Relaxed structures from a DFT study of Ta(NtBu)(NEt2)3 adsorbed on bare anatase TiO2(101)

They can include metastable forms and reference structures, such as a clean host or a free molecule. Learned potentials proposed many of the starting structures, and made any amorphous part.

A slab (C16H39N4O160TaTi80), relaxed in r2SCAN+rVV10 with the first 60 atoms held:
300
Lattice="15.2732 0 0 -6.3596 12.6643 0 0 0 37" pbc="T T F"
O 1.022 1.132 5
O 8.659 1.132 5
O -1.777 3.665 5
O 5.859 3.665 5
O 3.06 6.198 5
O 10.697 6.198 5
O 0.261 8.731 5
O 7.897 8.731 5
O -2.538 11.264 5
O 5.098 11.264 5
O 3.832 1.424 5.66
O 11.469 1.424 5.66
O 1.033 3.957 5.66
O 8.669 3.957 5.66
O -1.767 6.49 5.66
O 5.87 6.49 5.66
O 3.071 9.023 5.66
O 10.707 9.023 5.66
O 0.272 11.556 5.66
O 7.908 11.556 5.66
Ti 2.092 2.314 5.878
Ti 9.729 2.314 5.878
Ti -0.707 4.847 5.878
Ti 6.929 4.847 5.878
Ti -3.506 7.38 5.878
Ti 4.13 7.38 5.878
Ti 1.331 9.913 5.878
Ti 8.968 9.913 5.878
Ti -1.468 12.445 5.878
Ti 6.168 12.445 5.878
Ti 0.23 0.257 6.408
Ti 7.866 0.257 6.408
O 6.208 1.238 6.402
O 13.845 1.238 6.402
Ti 5.067 2.79 6.408
Ti 12.704 2.79 6.408
O 3.409 3.77 6.402
O 11.046 3.77 6.402
Ti 2.268 5.323 6.408
Ti 9.905 5.323 6.408
O 0.61 6.303 6.402
O 8.247 6.303 6.402
Ti -0.531 7.856 6.408
Ti 7.105 7.856 6.408
O -2.189 8.836 6.402
O 5.447 8.836 6.402
Ti -3.331 10.389 6.408
Ti 4.306 10.389 6.408
O -4.988 11.369 6.402
O 2.648 11.369 6.402
O 1.455 1.611 7.378
O 9.092 1.611 7.378
O -1.344 4.144 7.378
O 6.293 4.144 7.378
O 3.494 6.676 7.378
O 11.13 6.676 7.378
O 0.694 9.209 7.378
O 8.331 9.209 7.378
O -2.105 11.742 7.378
O 5.532 11.742 7.378
O 12.418 2.473 8.449
O 9.619 5.005 8.45
O -0.815 7.539 8.449
O -3.615 10.072 8.447
O 1.222 12.604 8.45
O 8.859 12.605 8.447
O 4.783 2.473 8.45
O 1.983 5.006 8.451
O 6.819 7.538 8.451
O 4.021 10.07 8.451
Ti 1.118 1.237 9.319
Ti 8.753 1.236 9.322
Ti -1.683 3.768 9.322
Ti 5.954 3.768 9.32
Ti 3.155 6.3 9.321
Ti 10.79 6.301 9.322
Ti 0.358 8.834 9.321
Ti 7.99 8.831 9.321
Ti -2.441 11.366 9.321
Ti 5.19 11.366 9.323
O 2.784 0.265 9.384
O 10.42 0.265 9.386
O -0.016 2.798 9.385
O 7.621 2.799 9.386
O 4.821 5.331 9.387
O 12.458 5.331 9.385
O 2.024 7.864 9.386
O 9.658 7.863 9.385
O -0.775 10.397 9.385
O 6.858 10.396 9.385
O 5.191 0.111 9.926
O 12.826 0.112 9.922
O 2.391 2.644 9.922
O 10.027 2.644 9.927
O -0.408 5.177 9.924
O 7.228 5.177 9.926
O -3.207 7.711 9.921
O 4.429 7.709 9.929
O 1.631 10.242 9.927
O 9.267 10.243 9.92
Ti 4.045 1.659 9.991
Ti 11.684 1.661 9.989
Ti 1.245 4.193 9.991
Ti 8.884 4.194 9.99
Ti -1.553 6.727 9.987
Ti 6.084 6.725 9.995
Ti -4.353 9.26 9.985
Ti 3.286 9.259 9.994
Ti 0.488 11.793 9.99
Ti 8.121 11.79 9.983
O 0.402 0.45 10.844
O 8.04 0.449 10.847
O 5.241 2.982 10.847
O 12.876 2.981 10.846
O 2.441 5.515 10.848
O 10.076 5.515 10.846
O -0.356 8.047 10.846
O 7.277 8.046 10.847
O -3.157 10.579 10.844
O 4.476 10.58 10.849
O -1.836 6.413 11.949
O 10.639 8.944 11.95
O 7.838 11.477 11.945
O 3.759 1.346 11.952
O 11.4 1.345 11.956
O 0.964 3.875 11.955
O 8.598 3.879 11.957
O 5.8 6.407 11.962
O 2.999 8.942 11.963
O 0.205 11.477 11.956
Ti 0.121 0.138 12.8
Ti 7.757 0.134 12.814
Ti 4.958 2.667 12.805
Ti 12.591 2.667 12.812
Ti 2.158 5.199 12.807
Ti 9.791 5.199 12.813
Ti -0.638 7.733 12.807
Ti 6.991 7.727 12.813
Ti -3.438 10.264 12.807
Ti 4.189 10.262 12.816
O 6.613 1.685 12.877
O 14.248 1.683 12.874
O 3.815 4.217 12.878
O 11.447 4.216 12.873
O 1.015 6.748 12.881
O 8.648 6.749 12.876
O -1.783 9.282 12.873
O 5.848 9.28 12.872
O -4.586 11.815 12.87
O 3.051 11.814 12.88
O 1.378 1.526 13.423
O 9.021 1.529 13.414
O -1.418 4.063 13.407
O 6.218 4.059 13.429
O 3.419 6.593 13.426
O 11.055 6.596 13.411
O 0.621 9.126 13.421
O 8.257 9.128 13.41
O -2.177 11.659 13.41
O 5.457 11.66 13.412
Ti 3.045 0.553 13.481
Ti 10.688 0.56 13.482
Ti 0.245 3.091 13.484
Ti 7.887 3.091 13.485
Ti -2.552 5.625 13.472
Ti 5.085 5.622 13.496
Ti 2.289 8.156 13.495
Ti 9.923 8.16 13.474
Ti -0.509 10.691 13.48
Ti 7.12 10.686 13.464
O 4.223 1.851 14.342
O 1.423 4.386 14.346
O -1.381 6.922 14.344
O -4.177 9.455 14.344
O 8.292 11.987 14.338
O 11.858 1.858 14.353
O 9.059 4.392 14.354
O 6.26 6.925 14.355
O 3.462 9.452 14.359
O 0.665 11.986 14.353
O 2.723 0.172 15.421
O 10.353 0.188 15.429
O -0.104 2.734 15.43
O 7.571 2.708 15.429
O 12.388 5.247 15.414
O 4.75 5.26 15.439
O 1.948 7.788 15.444
O 9.589 7.788 15.419
O -0.845 10.322 15.424
O 6.785 10.32 15.41
Ti 8.025 11.688 16.349
O 5.607 0.558 16.395
O 13.236 0.572 16.396
Ti 11.581 1.547 16.4
Ti 3.95 1.552 16.36
O 2.807 3.104 16.378
O 10.437 3.099 16.399
Ti 1.149 4.08 16.372
Ti 8.777 4.078 16.398
O 0 5.633 16.383
O 7.639 5.632 16.398
Ti -1.657 6.615 16.376
Ti 5.978 6.611 16.396
O -2.8 8.168 16.38
O 4.84 8.166 16.404
Ti 3.179 9.135 16.408
Ti -4.458 9.151 16.385
O 2.043 10.692 16.404
O 9.679 10.701 16.377
Ti 0.382 11.672 16.399
Ti -0.717 2.027 16.948
Ti 6.922 2.011 16.927
Ti 11.752 4.556 16.918
Ti 1.31 7.081 16.949
Ti 8.955 7.089 16.92
Ti -1.487 9.617 16.919
Ti 6.163 9.626 16.918
Ti 3.36 12.146 16.928
Ti -4.276 12.159 16.942
Ti 4.114 4.549 16.951
O 0.349 0.39 17.082
O 5.193 2.911 17.097
O 2.375 5.446 17.138
O 10.013 5.444 17.149
O -0.432 7.976 17.146
O 7.218 7.981 17.146
O -3.221 10.505 17.148
O 7.979 0.367 17.16
O 12.809 2.915 17.164
O 4.42 10.507 17.156
O 3.165 0.697 17.781
O 10.791 0.668 17.809
O 0.378 3.21 17.799
O 7.982 3.207 17.808
O 5.199 5.743 17.81
O -2.456 5.753 17.787
O 2.391 8.265 17.821
O 10.024 8.276 17.799
O -0.417 10.799 17.805
O 7.244 10.811 17.783
H 0.181 5.286 19.041
H 9.482 11.291 19.02
H 4.079 3.614 19.168
H 14.176 0.139 19.251
H 4.827 1.006 19.473
H 14.197 1.907 19.478
H 2.456 4.242 19.52
H -4.181 11.987 19.47
H -0.365 6.816 19.768
C -5.057 11.428 19.817
H 5.778 2.463 19.853
H -1.898 4.118 19.875
C 0.206 5.9 19.943
C 14.237 0.939 20
C 3.382 3.899 19.985
H 4.162 5.912 20.149
H -4.725 10.431 20.114
H 1.24 6.168 20.179
H 12.097 0.907 20.317
C 5.28 1.587 20.278
H -2.457 5.644 20.572
N 0.235 0.871 20.708
H 6.046 0.98 20.765
N 3.07 2.713 20.76
C -1.867 4.745 20.767
C 4.009 5.036 20.783
C 13.015 0.851 20.908
C -5.68 12.177 20.996
C -0.415 5.102 21.103
H 4.979 4.755 21.197
C 4.223 2 21.303
N 0.324 3.889 21.313
H 8.762 11.581 21.399
H 6.646 12.571 21.457
H 13.026 1.669 21.63
Ta 1.246 2.394 21.555
H 12.959 4.197 21.599
H 3.346 5.307 21.608
H 3.855 1.087 21.79
H -4.933 12.211 21.8
H 4.709 2.585 22.099
H -0.896 6.908 22.209
C -0.377 5.96 22.373
H 0.656 6.173 22.656
H -0.865 5.441 23.199
H 2.542 0.43 23.328
N 1.4 2.181 23.528
H -6.146 12.387 23.907
H 2.541 4.646 23.966
C 1.972 0.965 24.098
H 0.231 3.778 24.18
C 1.068 3.181 24.542
C 0.925 0.02 24.68
H 2.711 1.227 24.867
C 2.245 4.096 24.861
H -4.964 11.786 25.087
H 3.109 3.526 25.208
H 0.365 0.499 25.483
H 0.729 2.681 25.458
H 1.981 4.816 25.64

The free adsorbate (C16H39N4Ta), relaxed in r2SCAN+rVV10:
60
C16H39N4Ta
Ta -0.096 0.054 -0.012
C -2.291 -1.3 2.924
C -0.781 -1.032 2.929
C -0.44 -0.029 4.038
C -0.027 -2.343 3.184
N -0.388 -0.484 1.663
H -2.834 -0.372 2.733
H -2.621 -1.708 3.883
H -2.544 -2.011 2.135
H -0.711 -0.425 5.02
H -0.981 0.906 3.881
H 0.629 0.19 4.031
H 1.05 -2.171 3.162
H -0.271 -3.08 2.417
H -0.293 -2.76 4.158
C -1.713 3.867 0.707
C -0.554 2.948 1.077
N -0.177 2.033 0.009
C 0.323 2.658 -1.21
C 1.554 3.535 -1.012
H -2.579 3.282 0.391
H -1.452 4.552 -0.102
H -2.003 4.473 1.567
H -0.832 2.336 1.936
H 0.307 3.554 1.389
H -0.47 3.239 -1.702
H 0.571 1.857 -1.924
H 1.317 4.432 -0.438
H 1.952 3.857 -1.976
H 2.331 2.984 -0.479
C 3.214 0.259 -2.344
C 2.087 -0.685 -1.934
N 1.72 -0.616 -0.521
C 2.711 -1.193 0.383
C 2.725 -2.719 0.383
H 3.417 0.167 -3.413
H 4.14 0.035 -1.814
H 2.948 1.295 -2.131
H 2.362 -1.715 -2.203
H 1.195 -0.46 -2.53
H 3.713 -0.818 0.135
H 2.491 -0.838 1.391
H 2.953 -3.125 -0.605
H 3.481 -3.095 1.076
H 1.752 -3.103 0.693
C -1.032 -2.992 -0.878
C -1.979 -1.956 -1.453
N -1.462 -0.599 -1.347
C -2.242 0.342 -2.151
C -1.887 0.322 -3.636
H -1.461 -3.992 -0.96
H -0.835 -2.796 0.179
H -0.076 -2.982 -1.406
H -2.957 -2.025 -0.948
H -2.165 -2.198 -2.508
H -3.314 0.126 -2.026
H -2.091 1.353 -1.764
H -0.846 0.617 -3.784
H -2.018 -0.67 -4.07
H -2.52 1.016 -4.193
